Relaxed surfaces of BHf2Te2Cu (P3m1)

Miller indices refer to the conventional cell with roughly a = 3.7 Å, c = 10.0 Å. A slab's termination, or an adsorbate's site, needn't be the most stable one. Unless it was free, the lattice is the bulk crystal's, which may come from another functional.

A (01-12) slab (5 B, 5 Cu, 10 Hf and 10 Te atoms), relaxed in r2SCAN with the first 11 atoms held:
30
Lattice="3.7084 0 0 0 12.1399 0 0 0 27.3293" pbc="T T F"
Cu 0 6.176 11.654
Hf 0 0.049 12.95
Te 1.854 9.98 13.066
B 1.854 1.691 13.189
Te 1.854 5.56 13.299
Hf 0 3.291 13.452
Cu 1.854 7.875 14.379
Hf 1.854 1.748 15.676
Te 0 11.679 15.791
B 0 3.39 15.914
Te 0 7.259 16.025
Te 1.854 6.69 7.201
Te 1.854 2.004 7.55
Hf 0 8.868 7.766
B 1.854 10.431 7.98
Hf 0 12.058 8.16
Cu 1.854 4.435 8.497
Hf 1.854 10.521 10.31
Te 0 3.932 10.366
Te 0 8.277 10.436
B 0 0.04 10.535
Hf 1.854 1.655 10.687
Hf 1.854 4.972 16.12
Cu 0 9.492 17.453
Cu 1.854 11.189 17.651
Hf 0 3.448 18.243
B 1.854 5.112 18.474
Hf 0 6.615 18.677
Te 1.854 1.359 18.829
Te 1.854 8.952 19.267

A (01-13) slab (5 B, 5 Cu, 10 Hf and 10 Te atoms), relaxed in r2SCAN with the first 8 atoms held:
30
Lattice="3.7084 0 0 -1.8542 14.1049 0 0 0 25.645" pbc="T T F"
Te 0 12.49 11.108
Te 0 8.198 12.191
B 0 4.38 12.83
Hf 1.854 6.001 12.779
Cu 0 10.678 12.803
Hf 1.854 2.724 12.913
Te 0 0.579 13.454
Te 1.854 10.391 14.537
Te 0 3.189 6.574
Cu 0 5.066 8.121
Hf 1.854 1.644 8.181
B 0 0.01 8.339
Te 1.854 10.285 8.324
Hf 0 12.569 8.396
Te 1.854 5.997 9.609
Cu 1.854 8.57 10.26
B 1.854 2.231 10.536
Hf 0 3.829 10.522
Hf 0 0.553 10.603
B 1.854 6.534 15.114
Hf 0 8.163 15.055
Cu 1.854 0.359 15.338
Hf 0 4.891 15.275
Cu 1.854 12.816 15.533
Te 1.854 2.824 15.99
B 0 8.764 17.319
Hf 1.854 10.255 17.263
Hf 1.854 7.061 17.431
Te 0 12.661 17.407
Te 0 5.177 18.413

A (01-11) slab (5 B, 5 Cu, 10 Hf and 10 Te atoms), relaxed in r2SCAN with the first 11 atoms held:
30
Lattice="3.7084 0 0 -1.8542 10.7904 0 0 0 29.4393" pbc="T T F"
Hf 0 2.428 12.316
Te 1.854 4.662 12.741
Te 1.854 8.998 13.632
Hf 1.854 0.374 14.078
Cu 1.854 6.629 14.37
B 0 1.902 14.723
Hf 1.854 3.384 15.382
Te 0 5.618 15.807
Te 0 9.954 16.698
Hf 0 1.33 17.144
Cu 0 7.585 17.436
Te 1.854 8.071 6.401
Hf 0 9.484 8.12
Cu 1.854 7.516 8.844
B 0 0.056 8.859
Te 0 3.658 9.255
Hf 1.854 1.508 9.46
Te 0 7.844 10.571
Cu 0 5.347 11.105
Hf 1.854 10.203 11.085
B 1.854 0.934 11.739
B 1.854 2.857 17.743
Hf 0 4.38 18.394
Te 1.854 6.773 18.938
Hf 1.854 2.29 20.051
Te 0 0.086 20.206
B 0 3.833 20.642
Cu 1.854 8.319 21.068
Hf 1.854 5.254 21.254
Te 0 7.155 22.579

A (0001) slab (4 B, 4 Cu, 8 Hf and 8 Te atoms), relaxed in r2SCAN with the first 14 atoms held:
24
Lattice="3.7084 0 0 0 6.4232 0 0 0 35.6029" pbc="T T F"
Hf 1.854 1.071 13.31
Hf 0 4.282 13.31
B 0 0 14.577
B 1.854 3.212 14.577
Hf 0 2.141 15.796
Hf 1.854 5.353 15.796
Te 1.854 1.071 17.801
Te 0 4.282 17.801
Cu 0 2.141 19.195
Cu 1.854 5.353 19.195
Te 0 2.141 21.676
Te 1.854 5.353 21.676
Hf 1.854 1.071 23.612
Hf 0 4.282 23.612
Te 1.854 1.463 7.188
Cu 0 1.783 8.852
Cu 1.854 0.039 9.175
Te 0 2.131 11.362
Te 1.854 5.325 11.362
B 1.854 3.198 24.862
B 0 0.002 24.954
Hf 0 2.242 25.971
Hf 1.854 5.23 26.096
Te 0 4.149 28.103

A (0001) slab (6 B, 6 Cu, 12 Hf and 12 Te atoms), relaxed in r2SCAN with the first 21 atoms held:
36
Lattice="3.7084 0 0 1.8542 9.6347 0 0 0 35.6029" pbc="T T F"
Hf 3.708 2.141 11.921
Hf 1.854 5.353 11.921
Hf 3.708 8.564 11.921
Te 1.854 1.071 13.927
Te 3.708 4.282 13.927
Te 1.854 7.494 13.927
Cu 3.708 2.141 15.321
Cu 1.854 5.353 15.321
Cu 3.708 8.564 15.321
Te 3.708 2.141 17.801
Te 1.854 5.353 17.801
Te 3.708 8.564 17.801
Hf 1.854 1.071 19.737
Hf 3.708 4.282 19.737
Hf 1.854 7.494 19.737
B 0 0 21.004
B 1.854 3.212 21.004
B 3.708 6.423 21.004
Hf 3.708 2.141 22.223
Hf 1.854 5.353 22.223
Hf 3.708 8.564 22.223
Te 1.855 5.196 7.44
Te 3.71 8.811 7.426
Hf 1.854 7.502 9.371
Hf 3.708 4.384 9.48
Hf 1.854 0.967 9.572
B 1.856 3.203 10.676
B 3.708 6.448 10.686
B 1.854 9.629 10.702
Te 1.855 1 24.184
Te 1.855 7.653 24.227
Te 3.709 4.21 24.28
Cu 1.855 5.472 25.259
Cu 3.708 2.09 25.709
Cu 1.854 0.975 26.808
Te 3.708 1.707 28.262
